Relaxed surfaces of W2GaGeSi2 (Aem2)

Miller indices refer to the conventional cell with roughly a = 9.2 Å, b = 4.6 Å, c = 8.1 Å. A slab's termination, or an adsorbate's site, needn't be the most stable one. Unless it was free, the lattice is the bulk crystal's, which may come from another functional.

A (100) slab (4 Ga, 4 Ge, 8 Si and 8 W atoms), relaxed in r2SCAN:
24
Lattice="4.5989 0 0 2.2994 4.0407 0 0 0 30.8605" pbc="T T F"
Ge 3.449 1.272 7.301
Ga 5.749 2.68 7.328
W 3.449 4.034 7.567
W 3.449 0.029 9.747
Si 1.15 1.346 9.684
Si 3.449 2.719 9.676
W 1.15 0.019 11.897
Si 3.449 1.349 11.975
Si 5.749 2.725 11.972
W 3.449 0.018 14.19
Ge 1.15 1.319 14.286
Ga 3.449 2.692 14.286
Ge 3.449 1.319 16.575
Ga 5.749 2.692 16.574
W 1.15 0.018 16.671
Si 1.15 1.349 18.886
Si 3.449 2.725 18.889
W 3.449 0.019 18.963
W 1.15 0.029 21.113
Si 3.449 1.346 21.177
Si 5.749 2.719 21.185
W 5.749 4.034 23.293
Ga 3.449 2.68 23.533
Ge 1.15 1.272 23.559

A (001) slab (6 Ga, 6 Ge, 12 Si and 12 W atoms), relaxed in r2SCAN with the first 12 atoms held:
36
Lattice="4.5989 0 0 0 9.2079 0 0 0 25.519" pbc="T T F"
Ga 1.15 1.148 11.411
Si 3.449 3.457 11.444
Si 1.15 5.75 11.444
Ga 3.449 8.059 11.411
W 3.449 1.237 12.778
W 1.15 3.529 12.782
W 3.449 5.679 12.782
W 1.15 7.97 12.778
Ge 1.15 1.148 14.078
Si 3.449 3.456 14.108
Si 1.15 5.752 14.108
Ge 3.449 8.06 14.078
Ga 3.449 1.129 7.37
Ga 1.15 8.079 7.37
Si 1.15 3.516 7.608
Si 3.449 5.692 7.608
W 1.15 1.264 8.676
W 3.449 7.944 8.676
W 3.449 3.51 8.843
W 1.15 5.698 8.843
Ge 3.449 1.134 10.037
Ge 1.15 8.074 10.037
Si 1.15 3.458 10.121
Si 3.449 5.75 10.121
Si 1.15 3.44 15.428
Si 3.449 5.768 15.428
Ga 3.449 1.123 15.475
Ga 1.15 8.085 15.475
W 3.449 3.516 16.686
W 1.15 5.692 16.686
W 1.15 1.256 16.908
W 3.449 7.952 16.908
Si 1.15 3.535 17.935
Si 3.449 5.673 17.935
Ge 3.449 1.197 18.111
Ge 1.15 8.011 18.111

A (010) slab (10 Ga, 10 Ge, 20 Si and 20 W atoms), relaxed in r2SCAN:
60
Lattice="8.0813 0 0 0 9.2079 0 0 0 23.9377" pbc="T T F"
Ga 1.341 1.159 7.202
Ge 6.839 1.178 7.209
Ge 2.798 8.03 7.209
Ga 5.382 8.049 7.202
W 4.044 1.297 7.412
W 0.003 7.911 7.412
Si 2.694 3.501 7.453
Si 5.348 3.492 7.458
Si 1.308 5.716 7.458
Si 6.735 5.707 7.453
W 8.062 3.531 7.56
W 4.021 5.677 7.56
Ge 2.726 1.147 9.625
Ga 5.398 1.151 9.618
W 8.068 1.215 9.636
W 4.027 7.993 9.636
Ga 1.357 8.057 9.618
Ge 6.766 8.061 9.625
Si 6.732 3.447 9.692
Si 1.317 3.453 9.686
W 4.017 3.52 9.735
W 8.058 5.688 9.735
Si 2.691 5.761 9.692
Si 5.358 5.754 9.686
Ga 1.351 1.138 11.969
Ge 6.766 1.138 11.969
W 4.027 1.237 11.969
Si 2.679 3.449 11.969
Si 5.368 3.45 11.969
W 8.063 3.519 11.969
W 4.023 5.688 11.969
Si 1.328 5.758 11.969
Si 6.72 5.759 11.969
W 8.068 7.971 11.969
Ge 2.725 8.069 11.969
Ga 5.391 8.07 11.969
Si 6.732 3.447 14.246
W 4.017 3.52 14.203
W 8.058 5.688 14.203
Si 2.691 5.761 14.246
Ge 2.726 1.147 14.313
Ga 5.398 1.151 14.32
W 8.068 1.215 14.302
Si 1.317 3.453 14.251
Si 5.358 5.754 14.251
W 4.027 7.993 14.302
Ga 1.357 8.057 14.32
Ge 6.766 8.061 14.313
W 8.062 3.531 16.378
W 4.021 5.677 16.378
W 4.044 1.297 16.526
Si 2.694 3.501 16.485
Si 5.348 3.492 16.48
Si 1.308 5.716 16.48
Si 6.735 5.707 16.485
W 0.003 7.911 16.526
Ga 1.341 1.159 16.736
Ge 6.839 1.178 16.729
Ge 2.798 8.03 16.729
Ga 5.382 8.049 16.736
